Relaxed structures from a DFT study of the aqueous cleavage of the Si-O bond of Si(OSiH3)2(CH3)-OSiH3 (a cluster model of a low-k organosilicate) by water (helped by NH3); 3 further explicit waters

They can include metastable forms and fragments. Learned potentials proposed many of the starting structures.

The reactants' complex (1 C, 23 H, 1 N, 7 O and 4 Si atoms, singlet), relaxed in B3LYP-D4 in a continuum of water:
36
pbc="F F F"
C -2.899 1.139 -0.21
Si -1.208 0.732 -0.793
O -0.725 -0.744 -0.291
Si -0.801 -2.372 -0.522
O -0.125 1.816 -0.192
Si 1.104 2.803 -0.701
O -1.119 0.785 -2.425
Si -0.354 0.226 -3.774
O 0.063 1.182 2.62
N 2.795 -0.652 -0.56
O 0.199 -2.539 3.001
O -1.926 -0.664 3.054
O 2.035 -0.642 2.05
H -3.622 0.39 -0.569
H -2.932 1.153 0.891
H -3.21 2.129 -0.579
H -1.172 -2.646 -1.934
H -1.822 -2.96 0.375
H 0.527 -2.956 -0.239
H 0.561 4.144 -1.019
H 2.087 2.901 0.4
H 1.743 2.225 -1.907
H 0.128 1.384 -4.561
H 0.795 -0.627 -3.382
H -1.312 -0.565 -4.58
H -0.081 1.591 1.747
H 2.32 -0.634 1.075
H -1.275 0.058 2.868
H 2.018 -0.608 -1.223
H 3.426 0.117 -0.797
H -0.605 -1.977 3.028
H 0.888 -1.936 2.645
H -2.47 -0.722 2.254
H 2.853 -0.57 2.564
H 3.302 -1.516 -0.766
H 0.812 0.557 2.453

The products' complex (1 C, 23 H, 1 N, 7 O and 4 Si atoms, singlet), relaxed in B3LYP-D4 in a continuum of water:
36
pbc="F F F"
C -3.059 0.111 1.286
Si -1.596 -0.398 0.277
O -1.415 -2.046 0.375
Si -1.93 -3.45 -0.301
O -1.95 -0.091 -1.318
Si -1.21 0.115 -2.77
O 1.903 -0.797 -0.178
Si 1.986 -2.433 -0.34
O 2.72 1.194 -1.857
N 0.766 2.629 -0.297
O 0.364 1.242 3.085
O -0.218 0.303 0.693
O 1.667 3.513 2.293
H -2.899 -0.132 2.349
H -3.972 -0.408 0.949
H -3.232 1.197 1.206
H -3.328 -3.738 0.112
H -1.88 -3.371 -1.783
H -1.05 -4.546 0.164
H -2.233 -0.018 -3.835
H -0.597 1.464 -2.849
H -0.151 -0.904 -2.974
H 3.375 -2.756 -0.748
H 1.677 -3.125 0.938
H 1.056 -2.939 -1.383
H 1.262 2.685 2.661
H 2.517 0.415 -1.282
H 1.527 2.318 -0.933
H 0.117 3.242 -0.798
H 0.271 1.76 0.056
H 3.656 1.388 -1.696
H 0.903 0.579 3.542
H 0.128 0.83 2.2
H 1.039 -0.37 0.192
H 1.165 3.121 0.527
H 2.62 3.415 2.439

An intermediate (1 C, 23 H, 1 N, 7 O and 4 Si atoms, singlet), relaxed in B3LYP-D4 in a continuum of water:
36
pbc="F F F"
C 0.191 -1.374 -0.859
Si 0.686 0.28 -0.126
O 0.915 -0.421 1.536
Si 1.034 0.364 2.969
O 2.315 0.708 -0.216
Si 3.711 0.055 0.337
O 0.404 1.158 -1.696
Si 1.533 1.714 -2.739
O -3.773 -0.625 -1.078
N -2.608 -0.273 1.463
O -0.454 1.335 0.584
O -0.84 -2.442 2.168
O -2.068 0.777 -2.679
H 0.628 -2.225 -0.316
H 0.485 -1.441 -1.917
H -0.906 -1.484 -0.82
H 1.853 -0.458 3.9
H -0.3 0.554 3.602
H 1.676 1.698 2.843
H 3.921 0.326 1.782
H 4.826 0.675 -0.422
H 3.742 -1.414 0.123
H 2.501 0.669 -3.166
H 0.816 2.177 -3.96
H 2.301 2.874 -2.215
H -3.145 -0.132 -1.667
H -3.747 -1.541 -1.394
H -3.253 0.056 2.186
H -1.876 0.444 1.269
H -2.129 -1.142 1.778
H -3.121 -0.457 0.57
H -0.782 1.987 -0.052
H -0.84 -3.178 1.539
H -0.119 -1.84 1.86
H -1.155 0.938 -2.315
H -2.421 1.658 -2.874
